Relaxed crystal structures

NaTa3N5 (Cmcm), relaxed in PBEsol:
{"group": "Cmcm", "cell": {"a": 4.014, "b": 10.129, "c": 10.292}, "sites": [["Na", "4c", 0, 0.0047, 0.25], ["Ta", "4c", 0, 0.2971, 0.25], ["Ta", "8f", 0, 0.3587, 0.5473], ["N", "4c", 0, 0.7513, 0.25], ["N", "8f", 0, 0.179, 0.0784], ["N", "8f", 0, 0.455, 0.1219]]}

Mg2Ta3WN6 (P63/mcm), relaxed in r2SCAN:
{"group": "P6_3/mcm", "cell": {"a": 5.198, "c": 10.397}, "sites": [["Mg", "4d", "1/3", "2/3", 0], ["W", "2b", 0, 0, 0], ["Ta", "6g", 0.334, 0, 0.25], ["N", "12k", 0.3295, 0, 0.6201]]}

TaWN2 (P-6m2), relaxed in r2SCAN:
{"group": "P-6m2", "cell": {"a": 2.898, "c": 5.756}, "sites": [["Ta", "1a", 0, 0, 0], ["W", "1b", 0, 0, 0.5], ["N", "2h", "1/3", "2/3", 0.2534]]}

HfWN2 (P-6m2), relaxed in r2SCAN:
{"group": "P-6m2", "cell": {"a": 2.93, "c": 5.892}, "sites": [["Hf", "1a", 0, 0, 0], ["W", "1b", 0, 0, 0.5], ["N", "2h", "1/3", "2/3", 0.275]]}
